Relaxed structures: Fm-3m YSb(100) on R-3m CaCN2(01-12)

6 cells of YSb(100) on 6 of CaCN2(01-12), with [011] along [4-1-3-1]; the film is strained by +4.4% and −1.5% in the plane and −0.2% along its normal. The learned potential PET-MAD placed the film on the substrate, for up to three pairs of terminations. DFT then relaxed up to 6 Å on each side of the interface, with the rest of the substrate held and the rest of the film rigid, and the same atoms of each slab alone.

The interface (42 C, 42 Ca, 84 N, 24 Sb and 24 Y atoms), relaxed in r2SCAN+rVV10:
216
Lattice="7.3338 5.3789 0 -7.3338 10.7578 0 0 0 44.8" pbc="T T F"
N 1.835 1.681 7.177
N -1.832 7.06 7.177
N 1.835 7.06 7.177
N 5.502 7.06 7.177
N -1.832 12.439 7.177
N 1.835 12.439 7.177
C -1.831 5.9 7.542
C 1.836 5.9 7.542
C 5.503 5.9 7.542
C -5.498 11.279 7.542
C -1.831 11.279 7.542
C 1.836 11.279 7.542
Ca 0.003 3.148 7.619
Ca 3.67 3.148 7.619
Ca -3.663 8.527 7.619
Ca 0.003 8.527 7.619
Ca 3.67 8.527 7.619
Ca 0.003 13.906 7.619
N -1.83 4.724 7.932
N 1.837 4.724 7.932
N 5.503 4.724 7.932
N -5.497 10.103 7.932
N -1.83 10.103 7.932
N 1.837 10.103 7.932
N 0 2.966 10.019
N 3.667 2.966 10.019
N -3.667 8.344 10.019
N 0 8.344 10.019
N 3.667 8.344 10.019
N 0 13.723 10.019
Ca -1.832 4.524 10.439
Ca 1.835 4.524 10.439
Ca 5.502 4.524 10.439
Ca -5.499 9.903 10.439
Ca -1.832 9.903 10.439
Ca 1.835 9.903 10.439
C 0 1.831 10.48
C -3.667 7.21 10.48
C 0 7.21 10.48
C 3.667 7.21 10.48
C -3.667 12.588 10.48
C 0 12.588 10.48
N 0.001 0.696 10.941
N -3.666 6.075 10.941
N 0.001 6.075 10.941
N 3.667 6.075 10.941
N -3.666 11.454 10.941
N 0.001 11.454 10.941
N -1.833 4.2 12.899
N 1.833 4.2 12.899
N 5.5 4.2 12.899
N -5.5 9.579 12.899
N -1.833 9.579 12.899
N 1.833 9.579 12.899
Ca 0 0.379 13.383
C -1.834 3.069 13.383
C 1.833 3.069 13.383
Ca -3.667 5.758 13.383
Ca 0 5.758 13.383
Ca 3.667 5.758 13.383
C -5.5 8.448 13.383
C -1.834 8.448 13.383
C 1.833 8.448 13.383
Ca -3.667 11.137 13.383
Ca 0 11.137 13.383
C -1.834 13.827 13.383
N 1.833 1.938 13.868
N -1.833 7.317 13.868
N 1.833 7.317 13.868
N 5.5 7.317 13.868
N -1.834 12.696 13.868
N 1.833 12.696 13.868
N 0 0.071 15.819
N -3.667 5.45 15.819
N 0 5.449 15.819
N 3.667 5.45 15.819
N -3.667 10.828 15.819
N 0 10.828 15.819
Ca 1.834 1.629 16.303
C 0 4.319 16.303
C 3.667 4.319 16.303
Ca -1.834 7.008 16.303
Ca 1.833 7.008 16.303
Ca 5.5 7.008 16.303
C -3.667 9.698 16.303
C 0 9.698 16.303
C 3.667 9.697 16.303
Ca -1.834 12.387 16.303
Ca 1.833 12.387 16.303
C 0 15.076 16.303
N 0 3.188 16.787
N 3.667 3.188 16.787
N -3.667 8.567 16.787
N 0 8.567 16.787
N 3.667 8.567 16.787
N 0 13.946 16.787
N -1.833 6.699 18.738
N 1.833 6.699 18.738
N 5.5 6.699 18.738
N -5.5 12.078 18.738
N -1.833 12.078 18.738
N 1.833 12.078 18.738
Ca 0 2.879 19.222
Ca 3.667 2.879 19.222
C -1.834 5.569 19.222
C 1.833 5.569 19.222
C 5.5 5.569 19.222
Ca -3.667 8.258 19.222
Ca 0 8.258 19.222
Ca 3.667 8.258 19.222
C -5.5 10.947 19.222
C -1.834 10.947 19.222
C 1.833 10.947 19.222
Ca 0 13.637 19.222
N -1.833 4.438 19.706
N 1.833 4.438 19.706
N 5.5 4.438 19.706
N -5.5 9.817 19.706
N -1.834 9.817 19.706
N 1.833 9.817 19.706
N 0.011 2.63 21.64
N -3.713 7.975 21.647
N -3.615 13.399 21.638
N -0.026 7.882 21.664
N 3.689 7.9 21.684
N -0.01 13.383 21.668
C -3.709 6.806 22.017
C -0.01 1.497 22.109
Ca -1.807 4.179 22.119
Ca -5.519 9.537 22.14
Ca -1.861 9.502 22.12
Ca 1.786 9.485 22.091
C -3.648 12.245 22.056
C -0.034 12.222 22.075
Ca 1.881 4.075 22.213
Ca 5.515 4.175 22.18
C 0.058 6.775 22.188
C 3.673 6.822 22.268
N -3.704 5.635 22.38
N -3.681 11.097 22.482
N -0.063 11.069 22.486
N -0.032 0.369 22.591
N 0.137 5.665 22.715
N 3.667 5.739 22.865
N 1.887 2.351 24.501
N 1.789 9.339 24.477
N -1.873 3.99 24.565
N -1.937 9.533 24.55
N -1.713 14.695 24.641
C -5.536 8.333 24.747
C -2.017 8.308 24.697
N -5.497 9.571 24.696
N -2.08 7.101 24.799
Ca 3.533 10.952 24.768
N 1.748 12.504 24.757
Ca -3.727 11.098 24.912
Ca 0.218 0.44 24.997
Ca -0.077 11.013 24.964
C -1.666 2.956 25.173
C 2.003 3.374 25.154
Ca -0.179 5.731 25.166
C 1.212 8.559 25.227
C -1.831 13.606 25.19
Ca 4.07 5.715 25.279
N -1.95 12.494 25.725
N 2.11 4.452 25.78
N 5.868 7.28 25.786
N 0.592 7.827 25.983
Sb -5.402 12.17 28.04
Sb -2.971 8.711 28.13
Sb 0.767 11.344 28.148
Y -2.248 11.954 28.148
Y -1.171 1.957 28.229
Sb 5.599 4.285 28.156
Y 2.409 4.558 28.184
Sb -0.617 5.063 28.241
Sb 3.165 7.78 28.165
Y 0.095 8.184 28.204
Y -5.977 9.108 28.366
Y -3.578 5.56 28.536
Y 1.918 1.494 31.248
Sb -1.123 1.952 31.348
Y 5.583 4.213 31.275
Sb 2.524 4.609 31.306
Y -0.509 5.078 31.316
Y 3.14 7.731 31.269
Sb 0.093 8.215 31.345
Y -2.938 8.724 31.268
Y 0.664 11.333 31.292
Sb -2.356 11.845 31.29
Sb -3.589 5.538 31.43
Sb -6.023 9.111 31.354
Sb 1.922 1.499 34.365
Y -1.134 1.947 34.438
Sb 5.589 4.189 34.365
Y 2.533 4.637 34.438
Sb -0.523 5.085 34.365
Y -3.578 5.533 34.438
Sb 3.144 7.775 34.365
Y 0.089 8.223 34.438
Sb -2.967 8.671 34.365
Y -6.023 9.119 34.438
Sb 0.7 11.36 34.365
Y -2.356 11.809 34.438
Y 1.918 1.497 37.345
Y 5.585 4.186 37.345
Y -0.527 5.083 37.345
Y 3.14 7.772 37.345
Y -2.971 8.669 37.345
Y 0.696 11.358 37.345
Sb -1.135 1.946 37.582
Sb 2.531 4.635 37.582
Sb -3.58 5.532 37.582
Sb 0.087 8.221 37.582
Sb -6.025 9.118 37.582
Sb -2.358 11.807 37.582

The strained slab of Fm-3m YSb(100) alone (24 Sb and 24 Y atoms), relaxed in r2SCAN+rVV10:
48
Lattice="7.3338 5.3789 0 -7.3338 10.7578 0 0 0 23.04" pbc="T T F"
Sb 1.91 1.492 6.79
Sb 5.576 4.181 6.79
Sb -0.535 5.078 6.79
Sb 3.132 7.767 6.79
Sb -2.98 8.664 6.79
Sb 0.687 11.353 6.79
Y -1.146 1.94 7.021
Y 2.52 4.629 7.021
Y -3.591 5.526 7.021
Y 0.076 8.215 7.021
Y -6.036 9.112 7.021
Y -2.369 11.801 7.021
Y 1.909 1.49 9.931
Y 5.576 4.179 9.931
Y -0.536 5.076 9.931
Y 3.131 7.765 9.931
Y -2.98 8.662 9.931
Y 0.686 11.351 9.931
Sb -1.147 1.938 10.018
Sb 2.52 4.628 10.018
Sb -3.591 5.524 10.018
Sb 0.075 8.214 10.018
Sb -6.036 9.11 10.018
Sb -2.369 11.8 10.018
Sb 1.907 1.488 13.022
Sb 5.574 4.177 13.022
Sb -0.537 5.074 13.022
Sb 3.13 7.763 13.022
Sb -2.982 8.66 13.022
Sb 0.685 11.349 13.022
Y -1.148 1.936 13.095
Y 2.519 4.625 13.095
Y -3.593 5.522 13.095
Y 0.074 8.211 13.095
Y -6.037 9.108 13.095
Y -2.371 11.797 13.095
Y 1.903 1.486 16.002
Y 5.57 4.175 16.002
Y -0.541 5.072 16.002
Y 3.126 7.761 16.002
Y -2.986 8.658 16.002
Y 0.681 11.347 16.002
Sb -1.15 1.934 16.239
Sb 2.517 4.624 16.239
Sb -3.595 5.52 16.239
Sb 0.072 8.21 16.239
Sb -6.039 9.106 16.239
Sb -2.372 11.796 16.239
